Relaxed surfaces of Ca2MnSi2Al (P-3m1)

Miller indices refer to the conventional cell with roughly a = 4.2 Å, c = 17.0 Å. A slab's termination, or an adsorbate's site, needn't be the most stable one. Unless it was free, the lattice is the bulk crystal's, which may come from another functional.

A (10-12) slab (16 Al, 32 Ca, 16 Mn and 32 Si atoms, net moment 2.5 μB), relaxed in r2SCAN with the first 36 atoms held:
96
Lattice="8.5121 0 0 0 18.5057 0 0 0 28.3727" pbc="T T F"
Si 2.151 17.905 12.169
Si 6.407 17.905 12.169
Si 0 8.843 12.255
Si 4.256 8.843 12.255
Ca 2.127 6.314 12.496
Ca 6.383 6.314 12.496
Ca 4.246 15.567 12.496
Ca 8.502 15.567 12.496
Si 0 3.785 12.736
Si 4.256 3.785 12.736
Si 2.151 13.229 12.822
Si 6.407 13.229 12.822
Al 2.128 3.338 13.88
Al 6.384 3.338 13.88
Mn 0.019 12.789 13.973
Mn 4.275 12.789 13.973
Ca 4.249 0.757 14.099
Ca 8.505 0.757 14.099
Ca 2.135 10.401 14.273
Ca 6.392 10.401 14.273
Mn 2.109 16.875 14.4
Mn 6.365 16.875 14.4
Al 0.001 7.82 14.493
Al 4.257 7.82 14.493
Si 2.128 7.373 15.637
Si 6.384 7.373 15.637
Si 4.233 16.435 15.551
Si 8.489 16.435 15.551
Ca 0.001 4.844 15.877
Ca 4.257 4.844 15.877
Ca 2.138 14.097 15.877
Ca 6.394 14.097 15.877
Si 2.128 2.315 16.117
Si 6.384 2.315 16.117
Si 4.233 11.759 16.204
Si 8.489 11.759 16.204
Al 0.008 11.326 7.921
Al 4.263 11.334 7.93
Ca 2.116 18.339 8.181
Ca 6.369 18.34 8.179
Ca 2.143 13.787 8.269
Ca 6.391 13.789 8.268
Mn 2.115 3.262 8.371
Mn 6.37 3.262 8.369
Si 4.243 1.916 8.946
Si 8.499 1.916 8.945
Si 2.135 10.46 8.978
Si 6.392 10.462 8.973
Si 0.007 16.059 9.071
Si 4.263 16.067 9.066
Ca 0 7.789 9.206
Ca 4.252 7.791 9.206
Si 2.121 5.533 9.442
Si 6.377 5.53 9.448
Al 4.247 4.369 10.142
Al 8.504 4.368 10.142
Mn 2.14 16.185 10.323
Mn 6.394 16.187 10.32
Mn 4.247 18.15 10.641
Mn 8.502 18.151 10.639
Ca 0.011 11.872 11.038
Ca 4.264 11.865 11.05
Ca 2.128 2.141 11.127
Ca 6.383 2.142 11.127
Al 2.128 9.322 11.124
Al 6.386 9.321 11.119
Al 0 1.836 17.249
Ca 0 9.017 17.246
Ca 4.258 9.016 17.246
Al 4.254 1.837 17.254
Ca 2.117 17.792 17.335
Ca 6.376 17.799 17.323
Mn 2.139 11.513 17.733
Mn 6.393 11.514 17.732
Mn 4.246 13.477 18.052
Mn 8.5 13.478 18.05
Al 2.136 6.79 18.231
Al 6.394 6.789 18.231
Si 0.007 5.625 18.931
Si 4.263 5.628 18.925
Ca 2.128 3.369 19.166
Ca 6.389 3.367 19.167
Si 2.121 13.605 19.302
Si 6.377 13.597 19.307
Si 4.248 0.697 19.399
Si 8.506 0.698 19.395
Si 2.141 9.243 19.427
Si 6.397 9.242 19.427
Mn 0.013 7.896 20.002
Mn 4.27 7.897 20.004
Ca 4.249 15.875 20.105
Ca 8.498 15.876 20.104
Ca 0.012 11.325 20.192
Ca 4.271 11.324 20.194
Al 6.377 18.33 20.442
Al 2.121 18.338 20.452

A (0001) slab (8 Al, 16 Ca, 8 Mn and 16 Si atoms), relaxed in r2SCAN with the first 20 atoms held:
48
Lattice="7.3743 0 0 0 8.5121 0 0 0 29.759" pbc="T T F"
Al 4.919 0.001 11.911
Al 1.232 2.128 11.911
Al 4.919 4.257 11.911
Al 1.232 6.384 11.911
Si 2.46 0 11.958
Si 6.147 2.128 11.958
Si 2.46 4.256 11.958
Si 6.147 6.384 11.958
Ca 3.689 2.135 14.191
Ca 0.002 4.249 14.191
Ca 3.689 6.392 14.191
Ca 0.002 8.505 14.191
Si 1.231 2.151 16.206
Si 4.919 4.233 16.206
Si 1.231 6.407 16.206
Si 4.919 8.489 16.206
Mn 2.462 0.019 16.261
Mn 6.149 2.109 16.261
Mn 2.462 4.275 16.261
Mn 6.149 6.365 16.261
Al 2.459 0.001 7.318
Al 6.146 2.127 7.318
Al 2.459 4.257 7.318
Al 6.146 6.383 7.318
Si 4.917 0 7.639
Si 1.23 2.128 7.639
Si 4.917 4.256 7.639
Si 1.23 6.385 7.639
Ca 0.001 0.001 9.652
Ca 3.689 2.127 9.652
Ca 0.001 4.257 9.652
Ca 3.689 6.384 9.652
Ca 3.687 2.134 18.234
Ca 0 4.25 18.234
Ca 3.687 6.39 18.234
Ca 0 8.506 18.234
Mn 4.909 0.011 20.3
Mn 1.222 2.117 20.3
Si 6.142 2.135 20.25
Si 2.455 4.249 20.25
Mn 4.909 4.267 20.3
Mn 1.222 6.374 20.3
Si 6.142 6.391 20.25
Si 2.455 8.505 20.25
Ca 3.685 2.13 22.143
Ca 7.372 4.254 22.143
Ca 3.685 6.387 22.143
Ca 7.372 8.51 22.143
